Relaxed structures: amorphous As50Sb17Te33

A learned potential made each cell by melting and quenching, and DFT then relaxed it at 0 K.

A cell of the glass, with its volume free (As49Sb17Te32), relaxed in r2SCAN+rVV10:
98
Lattice="14.3568 0 0 0 14.3568 0 0 0 14.3568" pbc="T T T"
As 6.344 4.782 0.189
Te 9.507 2.159 0.35
Te 3.175 6.411 0.274
As 9.185 7.602 0.496
As 12.366 4.959 0.566
Sb 0.832 7.871 0.83
Sb 3.459 11.448 0.884
Sb 13.503 11.483 0.869
As 11.36 8.747 1.11
Te 7.478 11.368 1.068
As 14.102 3.21 1.187
Te 4.839 8.909 1.217
As 0.403 0.724 1.288
As 10.035 12.008 1.392
Te 12.471 13.919 1.924
As 10.523 4.095 1.969
Sb 3.834 1.084 2.23
As 13.524 6.321 2.284
Sb 7.171 3.974 2.657
Te 1.305 11.249 2.711
As 6.387 6.528 2.796
As 8.368 7.956 2.793
As 10.386 10.117 2.971
As 0.598 4.441 3.204
As 11.688 2.514 3.516
Te 4.501 3.506 3.529
Te 5.194 13.347 3.567
Te 1.419 1.052 3.694
Sb 10.552 6.561 3.74
Te 2.487 7.142 3.789
Sb 4.44 9.234 4.087
As 12.429 10.522 4.327
Te 8.348 0.695 4.385
As 12.992 4.253 4.712
As 5.81 7.164 5.117
Te 8.825 4.961 5.514
As 10.913 12.151 5.47
Te 12.576 14.211 5.608
Te 11.868 8.333 5.696
Te 7.325 11.114 5.747
Sb 3.234 12.572 5.673
Sb 10.123 2.341 5.763
Sb 5.933 1.448 5.852
As 1.346 8.34 5.866
Sb 8.156 8.39 5.85
Te 14.061 2.824 6.649
Te 2.899 0.591 7.029
As 2.851 5.289 7.046
As 3.435 8.989 7.067
Te 0.494 11.089 7.085
As 0.708 6.478 7.345
Sb 5.294 11.583 7.638
Te 7.261 3.145 7.651
As 11.261 5.747 7.908
As 11.453 11.699 7.865
As 6.405 14.049 7.902
As 4.373 6.934 8.07
As 12.133 14.071 8.241
As 8.837 14.337 8.265
As 13.252 4.366 8.647
Te 8.101 7.486 8.599
As 1.99 9.928 8.899
Te 2.97 3.574 9.01
As 9.242 11.977 8.968
Sb 0.27 13.399 9.051
As 0.964 7.727 9.495
As 9.849 4.509 9.593
As 12.077 7.275 9.704
Te 10.09 8.979 9.784
As 5.312 0.658 9.892
As 11.736 2.841 9.876
As 3.262 7.35 10.252
Te 6.04 9.687 10.266
As 3.588 13.243 10.254
As 5.899 5.392 10.517
As 8.948 0.808 10.611
Sb 0.292 1.584 10.833
Te 13.682 11.306 10.808
Te 10.56 13.088 11.044
As 3.503 5.063 11.107
As 10.805 5.983 11.446
As 6.963 13.9 11.39
As 6.857 3.297 11.476
As 0.012 5.086 11.743
Te 2.769 0.754 12
Sb 4.853 11.577 12.038
As 12.173 3.978 12.074
Te 6.54 7.43 12.136
Te 13.774 7.526 12.758
Te 12.949 0.661 12.896
Te 2.406 10.222 12.858
Sb 0.48 12.762 12.951
Sb 8.619 4.413 13.218
As 5.27 2.885 13.332
As 8.386 9.636 13.633
Te 1.52 3.958 13.673
Te 6.479 0.531 13.791
As 10.762 10.574 13.818

A cell of the glass, with its volume free (As51Sb17Te34), relaxed in r2SCAN+rVV10:
102
Lattice="14.5573 0 0 0 14.5573 0 0 0 14.5573" pbc="T T T"
Te 12.129 5.024 0.101
As 7.689 6.543 0.737
Te 14.256 13.196 0.782
Te 10.013 1.304 0.898
Sb 3.863 5.17 1.105
Te 5.755 1.449 1.248
Te 1.667 3.344 1.185
Te 2.296 7.513 1.203
As 12.011 9.242 1.217
Sb 5.999 12.404 1.469
As 5.964 9.635 1.665
Sb 14.161 5.075 2.103
As 9.71 12.718 2.103
Sb 14.33 10.438 2.193
As 10.157 10.321 2.489
As 1.242 14.512 2.467
As 12.777 2.794 2.609
As 9.113 3.779 2.75
Sb 11.9 14.042 2.895
As 7.93 9.047 2.996
Sb 7.842 1.433 3.279
Te 3.167 11.399 3.279
Te 4.813 5.479 3.751
As 3.67 1.615 3.893
As 14.534 1.644 3.96
Te 10.892 6.306 3.998
Sb 3.827 8.176 4.143
As 8.311 5.689 4.234
As 11.031 3.395 4.343
Te 14.002 8.292 4.343
As 1.479 13.021 4.411
Te 13.027 11.839 4.491
As 1.514 6.741 4.592
Te 7.019 10.837 4.684
As 11.026 10.16 4.764
As 1.851 3.007 4.943
Te 10.535 0.679 5.134
Te 5.836 2.426 5.215
As 3.181 14.349 5.59
Sb 9.323 11.83 6.114
Te 13.736 0.964 6.442
Te 6.47 13.843 6.432
As 11.699 6.83 6.487
Te 8.118 4.589 6.617
As 13.246 4.85 6.699
Te 5.005 8.264 6.801
As 1.79 1.427 6.886
As 1.682 6.953 7.054
As 3.915 5.932 7.301
As 1.58 9.453 7.547
Te 8.852 9.453 7.634
Te 13.488 9.221 7.792
As 10.029 5.737 8.033
As 11.45 3.722 8.082
Te 3.121 12.308 8.129
As 11.381 12.613 8.18
Sb 7.107 1.293 8.453
Sb 5.911 11.883 8.488
Sb 14.093 12.499 8.465
As 0.055 5.797 8.58
As 4.704 2.543 8.683
Te 10.591 0.456 8.787
As 1.893 4.05 8.812
Te 14.367 0.488 9.685
As 3.393 5.823 9.708
As 10.403 9.297 9.781
As 1.724 9.179 10.037
As 3.457 0.977 10.109
Te 8.657 3.271 10.198
As 12.58 3.977 10.282
Te 7.069 7.233 10.332
As 5.232 4.296 10.375
As 10.961 11.646 10.375
Te 6.644 13.819 10.379
As 13.854 9.123 10.473
As 11.683 6.199 10.806
Sb 2.243 11.697 10.819
As 13.404 11.512 10.898
As 1.838 2.722 10.96
Sb 8.049 9.741 10.981
As 10.708 0.486 11.434
Sb 9.002 5.713 11.756
As 13.085 14.454 11.948
As 11.114 2.873 11.974
Te 4.69 10.985 12.017
As 4.67 1.354 12.252
As 3.739 3.688 12.267
Te 0.641 5.787 12.282
As 12.886 6.87 12.89
Sb 2.49 7.857 12.903
Te 13.355 2.092 13.322
Te 0.705 9.922 13.319
Te 2.739 0.108 13.595
As 8.403 9.398 13.638
Te 11.494 10.627 13.617
Te 7.65 12.789 13.624
Te 7.206 4.467 13.69
Sb 7.723 1.296 13.788
As 9.623 7.317 13.93
As 6.237 8.273 14.165
As 10.266 12.942 14.291
Sb 3.54 12.062 14.463

A cell of the glass, with its volume free (As49Sb17Te32), relaxed in r2SCAN+rVV10:
98
Lattice="14.3016 0 0 0 14.3016 0 0 0 14.3016" pbc="T T T"
As 11.075 2.981 0.017
As 11.61 0.644 0.425
Sb 2.859 5.197 0.701
As 12.918 10.295 0.727
Te 4.17 2.634 1.104
Sb 13.24 4.358 1.112
As 8.694 2.665 1.464
Te 9.231 8.216 1.512
As 6.312 10.474 1.631
Te 7.612 12.768 1.553
Te 14.116 1.034 1.737
As 13.419 8.054 1.703
Te 4.972 7.291 1.863
Te 2.081 11.271 2.09
As 9.959 0.662 2.322
As 5.702 0.007 2.436
Te 11.51 11.426 2.605
Te 1.085 5.155 2.894
As 11.342 7.867 3.072
Te 11.434 5.227 3.355
Te 6.842 5.898 3.359
Te 7.101 1.814 3.627
As 1.714 1.93 3.679
As 4.205 2.582 3.825
Sb 1.847 8.972 3.771
Sb 5.066 11.334 3.902
Sb 0.157 12.609 3.982
Te 11.545 1.718 4.101
As 2.446 13.995 4.493
As 3.686 4.907 4.598
As 9.138 12.25 4.67
As 4.345 8.935 4.842
Te 7.455 10.319 5.252
As 8.972 4.462 5.389
As 13 7.964 5.535
As 5.621 6.054 5.697
As 1.177 10.742 5.687
As 0.559 2.352 5.828
Sb 11.226 10.985 5.939
As 0.569 6.434 6.177
As 9.415 6.747 6.29
Te 12.523 13.512 6.354
Te 8.429 13.97 6.524
As 12.882 4.824 6.617
As 4.132 1.833 6.738
As 2.022 0.471 6.793
Sb 2.488 3.955 6.79
Te 10.342 2.907 7.016
As 6.994 4.389 6.961
As 13.8 9.665 7.123
As 11.644 6.879 7.317
Sb 3.541 9.869 7.292
Te 4.388 12.631 7.345
Sb 7.127 12.023 8.068
As 8.248 6.065 8.378
Te 1.04 7.734 8.401
Te 9.996 10.387 8.523
Te 5.813 8.653 8.604
Te 14.034 12.579 8.599
Te 13.529 4.078 9.055
As 9.496 4.103 9.232
As 10.997 0.239 9.323
Sb 4.703 2.29 9.329
Te 6.827 0.241 9.726
Te 3.124 4.954 9.744
As 13.441 0.525 9.929
Te 2.53 0.763 10.377
As 11.49 5.085 10.405
Te 2.282 10.607 10.446
Sb 10.997 12.168 10.514
Sb 4.329 12.857 10.63
As 6.569 4.37 10.837
As 9.791 1.591 11.003
Sb 4.436 8.389 11.092
Te 13.172 9.603 11.477
As 8.638 12.478 11.797
Sb 12.034 2.819 11.861
As 6.66 6.577 12.001
As 8.97 7.549 11.981
As 5.98 10.382 12.058
Te 4.309 4.218 12.187
Sb 0.072 6.954 12.269
Te 13.773 13.673 12.349
As 8.199 3.679 12.579
As 9.486 0.181 13
Te 0.832 3.771 12.986
Sb 1.043 10.851 13.077
As 7.716 9.197 13.384
As 11.228 9.369 13.402
Sb 1.575 1.014 13.683
As 9.348 11.047 13.691
Te 4.229 13.238 13.659
As 7.539 1.581 13.808
Te 2.025 8.208 13.893
As 7.041 5.311 14.123
As 9.376 6.208 14.094
As 4.571 10.683 14.11
As 12.505 6.676 14.177

A cell of the glass, with its volume free (As51Sb17Te34), relaxed in r2SCAN+rVV10:
102
Lattice="14.637 0 0 0 14.637 0 0 0 14.637" pbc="T T T"
Sb 2.64 1.219 0.038
As 13.814 13.515 0.155
As 6.288 5.122 0.609
Te 7.906 13.827 0.638
Te 7.881 8.768 0.727
As 14.51 11.205 0.744
Sb 5.293 9.776 0.823
As 12.066 3.473 1.048
Sb 12.136 9.899 1.011
As 0.441 6.817 1.145
As 9.774 4.537 1.319
As 1.946 8.79 1.374
As 11.048 1.326 1.855
As 6.97 1.828 2.075
As 4.054 7.758 2.197
Te 3.132 0.157 2.598
As 1.093 3.649 2.567
Sb 8.406 11.697 2.702
Te 11.395 12.425 2.75
Te 5.406 11.839 2.793
As 9.193 2.656 2.876
Te 5.715 4.057 2.96
As 13.377 4.343 3.03
Te 10.219 6.452 3.125
Te 0.636 11.762 3.224
Sb 7.494 7.15 3.36
Te 13.366 8.353 3.6
As 1.181 9.168 3.711
As 13.871 0.671 3.815
As 6.288 0.184 3.921
Te 2.177 5.472 4.135
Sb 1.605 1.731 4.361
As 8.496 13.756 4.442
As 7.853 9.512 4.638
As 12.701 2.695 4.736
Sb 12.79 11.409 4.904
Sb 4.081 10.38 5.099
As 9.961 9.182 5.845
Sb 8.67 3.316 6.039
Te 5.91 1.576 6.112
Te 11.053 5.146 6.075
Te 13.627 14.035 6.107
Te 7.448 6.13 6.218
Te 10.444 0.883 6.279
Te 3.517 12.908 6.306
As 5.086 7.331 6.385
As 7.787 12.428 6.421
Sb 0.637 5.56 6.512
As 6.201 9.602 6.563
As 14.23 3.062 6.688
As 10.14 11.542 6.667
Sb 1.023 11.704 6.904
Te 2.34 9.087 7.322
Sb 7.925 0.082 7.885
As 12.791 7.559 7.911
As 12.443 4.095 8.092
Te 3.165 4.688 8.115
As 9.132 8.475 8.074
As 12.705 9.958 8.556
As 5.098 6.487 8.734
Sb 11.128 1.823 8.851
Te 8.572 3.32 8.928
As 10.69 6.737 8.964
As 4.348 10.045 8.985
As 10.328 10.486 8.963
Te 2.513 0.999 9.215
As 13.193 14.552 9.449
As 0.088 1.833 9.684
As 14.492 7.503 9.73
Te 0.606 12.178 9.662
Te 5.836 14.117 9.811
Te 9.816 13.608 9.961
As 14.502 4.995 10.061
As 3.883 8.008 10.269
Te 7.039 10.383 10.307
As 5.596 2.868 10.56
As 2.414 4.874 10.644
Sb 3.315 12.024 10.592
As 13.098 9.212 10.944
As 3.12 2.512 11.259
Te 10.786 7.995 11.303
Te 7.626 6.218 11.649
As 7.786 14.089 11.566
As 5.242 5.052 11.717
As 12.364 0.235 11.775
Sb 5.922 8.467 12.049
Te 13.335 4.41 12.34
Sb 14.548 1.81 12.37
As 13.147 12.625 12.602
As 6.494 1.928 12.747
Te 2.582 10.293 12.672
Te 7.321 11.774 12.779
Te 8.928 2.875 13.07
Te 10.92 11.483 13.38
As 1.275 13.874 13.529
Te 4.594 14.002 13.663
As 5.014 3.642 13.766
Te 2.145 5.638 14.043
Te 13.363 7.717 14.031
Sb 10.15 0.43 14.104
As 2.807 12.19 14.5
As 4.478 6.76 14.625

A cell of the glass, with its volume free (As49Sb17Te32), relaxed in r2SCAN+rVV10:
98
Lattice="14.3134 0 0 0 14.3134 0 0 0 14.3134" pbc="T T T"
As 4.29 7.358 0.053
As 0.109 10.131 0.614
As 10.108 1.11 0.895
Te 6.383 10.71 0.895
Sb 11.016 3.652 1.009
Te 4.528 3.826 1.087
As 4.408 0.098 1.291
Sb 8.263 12.855 1.443
As 2.996 12.396 1.543
Sb 0.393 7.511 1.833
As 8.524 5.038 2.229
Te 3.083 8.356 2.193
As 13.256 13.997 2.413
Te 1.253 4.692 2.544
As 10.817 7.412 2.531
As 8.624 8.631 2.74
As 6.885 6.792 2.914
As 10.399 11.92 2.974
Te 7.737 2.711 3.065
Sb 10.845 0.299 3.392
Te 0.826 1.26 3.431
Te 6.051 13.827 3.549
Te 11.938 3.832 3.728
Te 13.917 11.857 3.81
Sb 3.661 5.393 3.91
As 11.846 9.042 4.047
Sb 2.151 13.149 4.025
As 10.079 5.651 4.075
As 14.173 8.309 4.419
Te 5.566 11.198 4.456
Te 3.901 2.637 5.057
As 9.198 11.614 5.127
As 8.488 9.22 5.157
As 0.013 5.983 5.311
Te 6.481 6.294 5.466
Sb 7.259 3.212 5.969
Te 2.431 6.701 6.127
As 10.655 8.434 6.123
Te 8.029 0.382 6.247
As 1.596 3.002 6.266
As 12.304 14.036 6.687
As 4.716 9.453 7.027
As 6.214 11.465 6.997
As 10.504 10.73 7.077
As 12.917 2.97 7.257
Te 9.392 4.604 7.266
As 2.772 10.992 7.3
As 4.275 13.025 7.326
As 13.009 6.347 7.439
Sb 13.024 11.549 7.383
As 1.644 0.809 7.461
As 5.453 2.634 8.01
Sb 10.104 0.199 8.186
Te 0.189 8.289 8.318
As 13.661 0.921 8.392
As 2 4.266 8.401
As 10.813 2.822 8.518
Te 5.105 5.159 8.534
As 13.88 4.544 8.893
As 5.103 8.429 9.257
As 2.635 2.062 9.423
Te 7.732 8.368 9.356
As 2.307 10.43 9.609
Te 4.444 13.375 9.905
Te 7.259 2.223 10.028
Sb 7.52 5.214 10.173
Te 12.519 11.698 10.178
Te 8.001 12.685 10.209
As 1.852 12.747 10.341
Te 10.999 7.218 10.456
As 2.333 6.719 10.861
Sb 13.296 8.877 10.886
As 4.488 10.182 10.902
As 11.345 0.431 11.162
Sb 11.834 3.1 11.167
Sb 9.256 10.326 11.231
Te 0.856 1.716 11.344
As 3.645 4.766 11.718
As 9.049 0.008 12.043
Sb 5.167 1.944 12.135
As 5.872 5.682 12.307
Te 9.548 3.975 12.447
Te 0.254 6.394 12.396
As 3.205 8.512 12.372
As 2.585 12.031 12.643
As 1.206 9.972 12.739
Sb 6.971 9.42 12.774
Sb 11.139 6.816 13.274
Te 10.043 12.272 13.456
Te 5.928 13.819 13.503
Sb 12.346 0.222 13.736
As 6.535 3.709 13.665
Te 2.423 1.369 13.808
Te 8.418 7.266 13.933
Te 12.021 9.606 13.944
Te 13.396 2.955 14.029
As 2.824 5.314 14.018
As 1.229 13.276 14.295

A cell of the glass, with its volume free (As51Sb17Te34), relaxed in r2SCAN+rVV10:
102
Lattice="14.5556 0 0 0 14.5556 0 0 0 14.5556" pbc="T T T"
As 11.558 5.587 0.102
Sb 7.545 13.731 0.104
Sb 11.277 10.752 0.201
As 7.827 6.313 0.432
As 13.964 5.02 0.487
As 13.891 11.063 0.534
Te 8.439 8.9 0.627
As 2.46 1.136 1.096
Sb 5.142 9.783 1.223
As 13.834 2.671 1.316
Sb 10.028 3.016 1.528
Te 10.418 12.935 1.85
As 6.915 1.013 2.035
As 6.483 12.123 1.974
Te 1.772 8.168 2.177
Sb 2.611 10.897 2.294
Te 5.29 4.113 2.544
As 1.92 4.864 2.708
Te 11.672 8.942 2.84
Te 14.173 14.064 2.796
As 1.261 2.544 2.854
As 8.588 11.365 3.018
As 14.047 11.446 2.992
Te 3.292 14.111 3.029
As 12.198 2.987 3.146
Sb 7.242 6.119 3.08
As 9.064 1.122 3.23
As 12.311 5.449 3.203
As 5.87 13.94 3.629
Te 5.687 8.43 3.682
As 11.765 11.281 3.951
As 14.535 5.431 4.223
As 3.66 4.943 4.506
Sb 0.313 8.101 4.621
As 8.979 3.216 4.664
Te 3.449 10.943 4.984
As 8.632 8.795 5.21
Te 8.689 12.738 5.283
As 5.518 1.794 5.509
Te 11.209 6.019 5.492
As 3.221 2.737 5.607
As 1.079 11.796 5.815
As 10.782 2.033 5.965
As 14.299 3.679 5.992
As 6.271 5.624 5.976
As 7.293 10.676 6.25
Te 2.316 7.134 6.45
As 7.238 3.342 6.454
As 12.175 10.585 6.45
Te 13.355 14.398 6.645
As 8.141 6.992 6.883
As 12.008 4.001 6.958
As 10.375 9.006 7.098
As 1.345 13.876 7.176
As 13.748 9.017 7.557
Sb 0.826 5.194 7.936
As 1.175 10.47 7.879
Te 5.366 0.814 7.96
Te 9.385 1.072 8.07
Te 4.87 9.188 8.137
Sb 5.086 12.28 8.098
Sb 3.082 3.319 8.252
Te 4.96 5.508 8.272
As 8.666 10.363 8.289
Te 12.136 12.549 8.323
As 7.277 8.339 8.828
As 0.681 12.547 9.189
Te 8.958 4.532 9.307
As 12.422 9.221 9.644
Te 0.302 1.695 9.731
Te 12.171 6.558 9.926
As 9.559 7.034 9.932
Sb 7.233 12.584 10.141
Te 3.153 12.597 10.244
Sb 10.979 1.975 10.263
Sb 2.655 9.397 10.426
Sb 6.562 4.126 10.807
Te 2.837 6.475 10.846
Te 12.513 14.196 11.069
Te 6 0.408 11.259
Te 14.296 9.963 11.315
As 6.405 6.755 11.56
Te 6.373 10.477 11.897
As 14.331 6.877 12.048
Te 10.653 12.318 12.182
As 8.787 6.939 12.261
Sb 0.855 1.662 12.449
Sb 9.249 1.107 12.521
Te 3.309 3.117 12.596
As 11.559 4.114 12.632
As 14.062 4.42 12.643
As 8.765 9.416 12.619
Te 1.738 13.483 13.229
Te 7.831 3.423 13.311
As 2.016 6.928 13.311
Te 2.571 9.516 13.362
Te 12.414 7.837 13.64
As 5.04 14.138 13.578
As 11.403 1.939 13.991
Te 5.399 6.286 13.991
As 4.593 1.895 14.549
Sb 13.764 13.671 14.547
